Relaxed surfaces of GaAl12 (R-3)

Miller indices refer to the conventional cell with roughly a = 10.2 Å, c = 6.9 Å. A slab's termination, or an adsorbate's site, needn't be the most stable one. Unless it was free, the lattice is the bulk crystal's, which may come from another functional.

A (13-41) slab with F added as an adsorbate (48 Al, 1 F and 4 Ga atoms), relaxed in r2SCAN with the first 26 atoms held:
53
Lattice="7.4805 0 0 2.6874 12.0288 0 0 0 20.8876" pbc="T T F"
Ga 3.196 9.259 5.634
Al 7.471 0.014 5.715
Al 4.808 0.928 5.718
Al 2.131 1.861 5.725
Al 6.946 2.783 5.716
Al 4.276 3.706 5.726
Al 1.609 4.643 5.707
Al 6.41 5.55 5.717
Al 3.746 6.471 5.711
Al 8.533 7.399 5.733
Al 5.876 8.312 5.717
Al 7.998 10.18 5.718
Al 5.352 11.119 5.725
Al 3.195 0.63 8.041
Al 2.673 3.403 8.05
Al 4.797 5.255 8.048
Al 2.148 6.191 8.05
Al 4.271 8.028 8.037
Al 9.092 8.956 8.047
Al 6.406 9.865 8.04
Al 3.747 10.799 8.043
Al 8.568 11.725 8.035
Al 0.528 1.538 8.051
Al 5.329 2.464 8.053
Ga 7.477 4.325 8.064
Al 6.942 7.106 8.052
Al 1.615 0.295 10.328
Al 6.412 1.252 10.297
Al 3.731 2.182 10.3
Al 1.062 3.083 10.317
Al 5.86 4.028 10.318
Al 3.199 4.947 10.314
Al 8.02 5.874 10.316
Al 5.334 6.792 10.309
Al 2.68 7.712 10.314
Al 7.484 8.625 10.297
Al 4.809 9.581 10.329
Al 9.626 10.495 10.295
Ga 6.912 11.41 10.283
Al 7.443 0.007 12.596
Al 4.762 0.911 12.591
Al 2.119 1.847 12.613
Al 6.908 2.783 12.629
Al 4.26 3.701 12.623
Al 1.581 4.613 12.634
Al 6.424 5.574 12.637
Al 8.545 7.423 12.632
Al 5.875 8.34 12.606
Al 3.166 9.275 12.611
Al 7.966 10.188 12.584
Ga 3.737 6.479 12.705
Al 5.307 11.093 13.191
F 5.283 11.108 14.87

A (13-41) slab with F added as an adsorbate (48 Al, 1 F and 4 Ga atoms), relaxed in r2SCAN with the first 26 atoms held:
53
Lattice="7.4805 0 0 2.6874 12.0288 0 0 0 20.8876" pbc="T T F"
Ga 3.196 9.259 5.634
Al 7.471 0.014 5.715
Al 4.808 0.928 5.718
Al 2.131 1.861 5.725
Al 6.946 2.783 5.716
Al 4.276 3.706 5.726
Al 1.609 4.643 5.707
Al 6.41 5.55 5.717
Al 3.746 6.471 5.711
Al 8.533 7.399 5.733
Al 5.876 8.312 5.717
Al 7.998 10.18 5.718
Al 5.352 11.119 5.725
Al 3.195 0.63 8.041
Al 2.673 3.403 8.05
Al 4.797 5.255 8.048
Al 2.148 6.191 8.05
Al 4.271 8.028 8.037
Al 9.092 8.956 8.047
Al 6.406 9.865 8.04
Al 3.747 10.799 8.043
Al 8.568 11.725 8.035
Al 0.528 1.538 8.051
Al 5.329 2.464 8.053
Ga 7.477 4.325 8.064
Al 6.942 7.106 8.052
Al 1.607 0.296 10.303
Al 6.425 1.233 10.293
Al 3.753 2.162 10.31
Al 1.103 3.081 10.307
Al 3.232 4.935 10.338
Al 8.03 5.869 10.323
Al 5.34 6.765 10.336
Al 2.647 7.741 10.282
Al 7.464 8.621 10.314
Al 4.79 9.551 10.313
Al 9.621 10.49 10.305
Ga 6.951 11.381 10.294
Al 5.87 4.024 10.398
Al 4.835 0.929 12.646
Al 2.187 1.819 12.632
Al 7.034 2.688 12.559
Al 1.624 4.607 12.642
Ga 3.56 6.674 12.57
Al 8.457 7.461 12.648
Al 5.823 8.317 12.641
Al 3.156 9.329 12.644
Al 7.982 10.194 12.641
Al 10.156 12.022 12.627
Al 4.293 3.649 12.72
Al 6.48 5.544 12.72
Al 5.335 11.093 12.65
F 5.252 4.763 13.919

A (13-41) slab (48 Al and 4 Ga atoms), relaxed in r2SCAN with the first 26 atoms held:
52
Lattice="7.4805 0 0 2.6874 12.0288 0 0 0 20.8876" pbc="T T F"
Ga 3.196 9.259 5.634
Al 7.471 0.014 5.715
Al 4.808 0.928 5.718
Al 2.131 1.861 5.725
Al 6.946 2.783 5.716
Al 4.276 3.706 5.726
Al 1.609 4.643 5.707
Al 6.41 5.55 5.717
Al 3.746 6.471 5.711
Al 8.533 7.399 5.733
Al 5.876 8.312 5.717
Al 7.998 10.18 5.718
Al 5.352 11.119 5.725
Al 3.195 0.63 8.041
Al 2.673 3.403 8.05
Al 4.797 5.255 8.048
Al 2.148 6.191 8.05
Al 4.271 8.028 8.037
Al 9.092 8.956 8.047
Al 6.406 9.865 8.04
Al 3.747 10.799 8.043
Al 8.568 11.725 8.035
Al 0.528 1.538 8.051
Al 5.329 2.464 8.053
Ga 7.477 4.325 8.064
Al 6.942 7.106 8.052
Al 1.589 0.313 10.311
Al 6.413 1.251 10.309
Al 3.731 2.176 10.31
Al 1.063 3.087 10.319
Al 5.859 4.022 10.323
Al 3.2 4.948 10.318
Al 8.021 5.878 10.322
Al 5.336 6.79 10.313
Al 2.675 7.716 10.321
Al 7.485 8.633 10.309
Al 4.798 9.555 10.312
Al 9.628 10.491 10.311
Ga 6.953 11.418 10.291
Al 7.452 0.012 12.634
Al 4.787 0.927 12.637
Al 2.122 1.843 12.632
Al 6.926 2.781 12.637
Al 4.26 3.696 12.635
Al 1.585 4.621 12.633
Al 6.424 5.567 12.639
Al 8.54 7.427 12.644
Al 5.883 8.343 12.625
Al 3.188 9.272 12.646
Al 8.004 10.188 12.634
Al 5.327 11.099 12.646
Ga 3.741 6.495 12.714

A (0001) slab with F added as an adsorbate (48 Al, 1 F and 4 Ga atoms), relaxed in r2SCAN with the first 26 atoms held:
53
Lattice="10.2 0 0 5.1 8.8334 0 0 0 20.8675" pbc="T T F"
Ga 0 0 5.611
Al 7.455 0.685 5.707
Al 4.716 1.357 5.72
Al 1.966 2.034 5.707
Al 9.403 2.73 5.72
Al 6.667 3.406 5.72
Al 3.917 4.071 5.72
Al 11.371 4.743 5.716
Al 8.622 5.448 5.716
Al 5.879 6.114 5.707
Al 13.334 6.778 5.72
Al 10.607 7.476 5.716
Al 7.863 8.158 5.72
Al 1.559 0.456 8.033
Al 9.026 1.122 8.033
Al 6.289 1.808 8.036
Al 3.521 2.483 8.036
Al 10.979 3.155 8.041
Al 8.228 3.845 8.048
Al 5.49 4.543 8.036
Al 12.956 5.203 8.048
Ga 10.2 5.889 8.05
Al 7.443 6.582 8.041
Al 4.716 7.256 8.033
Al 12.178 7.93 8.041
Al 9.416 8.619 8.048
Al 5.885 0.194 10.303
Al 3.117 0.882 10.294
Al 10.59 1.606 10.266
Al 7.862 2.241 10.308
Ga 5.125 2.915 10.261
Al 2.339 3.619 10.264
Al 9.799 4.297 10.3
Al 7.069 4.979 10.299
Al 11.763 6.336 10.306
Al 9.003 7.016 10.322
Al 6.255 7.691 10.323
Al 13.733 8.355 10.323
Al 4.318 5.688 10.358
Al 3.925 3.964 12.521
Ga 10.237 0.235 12.588
Al 7.453 0.664 12.639
Al 4.696 1.295 12.601
Al 1.994 2.065 12.586
Al 9.404 2.805 12.612
Al 6.664 3.369 12.636
Al 11.403 4.762 12.609
Al 8.619 5.445 12.639
Al 10.575 7.449 12.643
Al 7.8 8.124 12.642
Al 5.895 6.04 12.706
Al 13.294 6.774 12.706
F 4.536 6.583 13.912

A (0001) slab with F added as an adsorbate (48 Al, 1 F and 4 Ga atoms), relaxed in r2SCAN with the first 26 atoms held:
53
Lattice="10.2 0 0 5.1 8.8334 0 0 0 20.8675" pbc="T T F"
Ga 0 0 5.611
Al 7.455 0.685 5.707
Al 4.716 1.357 5.72
Al 1.966 2.034 5.707
Al 9.403 2.73 5.72
Al 6.667 3.406 5.72
Al 3.917 4.071 5.72
Al 11.371 4.743 5.716
Al 8.622 5.448 5.716
Al 5.879 6.114 5.707
Al 13.334 6.778 5.72
Al 10.607 7.476 5.716
Al 7.863 8.158 5.72
Al 1.559 0.456 8.033
Al 9.026 1.122 8.033
Al 6.289 1.808 8.036
Al 3.521 2.483 8.036
Al 10.979 3.155 8.041
Al 8.228 3.845 8.048
Al 5.49 4.543 8.036
Al 12.956 5.203 8.048
Ga 10.2 5.889 8.05
Al 7.443 6.582 8.041
Al 4.716 7.256 8.033
Al 12.178 7.93 8.041
Al 9.416 8.619 8.048
Al 5.865 0.238 10.309
Al 3.143 0.911 10.314
Al 10.588 1.577 10.301
Al 7.861 2.249 10.296
Ga 5.089 2.907 10.296
Al 2.345 3.63 10.292
Al 9.809 4.293 10.302
Al 7.065 4.985 10.289
Al 4.322 5.677 10.293
Al 11.778 6.355 10.301
Al 9.011 7.03 10.304
Al 6.276 7.713 10.3
Al 13.734 8.376 10.303
Al 7.418 0.684 12.613
Al 1.987 2.057 12.615
Al 9.432 2.723 12.628
Al 6.662 3.363 12.606
Al 3.931 4.06 12.604
Al 11.375 4.773 12.618
Al 8.624 5.413 12.617
Al 5.894 6.103 12.616
Al 13.333 6.777 12.629
Al 10.57 7.487 12.612
Al 7.857 8.152 12.618
Ga 15.276 8.829 12.723
Al 4.689 1.353 13.28
F 4.706 1.345 14.957

A (0001) slab (48 Al and 4 Ga atoms), relaxed in r2SCAN with the first 26 atoms held:
52
Lattice="10.2 0 0 5.1 8.8334 0 0 0 20.8675" pbc="T T F"
Ga 0 0 5.611
Al 7.455 0.685 5.707
Al 4.716 1.357 5.72
Al 1.966 2.034 5.707
Al 9.403 2.73 5.72
Al 6.667 3.406 5.72
Al 3.917 4.071 5.72
Al 11.371 4.743 5.716
Al 8.622 5.448 5.716
Al 5.879 6.114 5.707
Al 13.334 6.778 5.72
Al 10.607 7.476 5.716
Al 7.863 8.158 5.72
Al 1.559 0.456 8.033
Al 9.026 1.122 8.033
Al 6.289 1.808 8.036
Al 3.521 2.483 8.036
Al 10.979 3.155 8.041
Al 8.228 3.845 8.048
Al 5.49 4.543 8.036
Al 12.956 5.203 8.048
Ga 10.2 5.889 8.05
Al 7.443 6.582 8.041
Al 4.716 7.256 8.033
Al 12.178 7.93 8.041
Al 9.416 8.619 8.048
Al 5.885 0.216 10.297
Al 3.118 0.898 10.301
Al 10.585 1.581 10.308
Al 7.862 2.251 10.302
Ga 5.1 2.944 10.29
Al 2.345 3.628 10.298
Al 9.811 4.293 10.311
Al 7.07 4.988 10.298
Al 4.319 5.682 10.301
Al 11.776 6.349 10.31
Al 9.013 7.023 10.311
Al 6.276 7.708 10.307
Al 13.738 8.376 10.307
Al 7.434 0.685 12.62
Al 4.697 1.358 12.619
Al 1.976 2.053 12.62
Al 9.422 2.726 12.633
Al 6.676 3.39 12.623
Al 3.926 4.087 12.623
Al 11.384 4.765 12.626
Al 8.634 5.426 12.626
Al 5.89 6.096 12.62
Al 13.328 6.797 12.633
Al 10.582 7.477 12.625
Al 7.85 8.144 12.632
Ga -0.001 -0.001 12.731
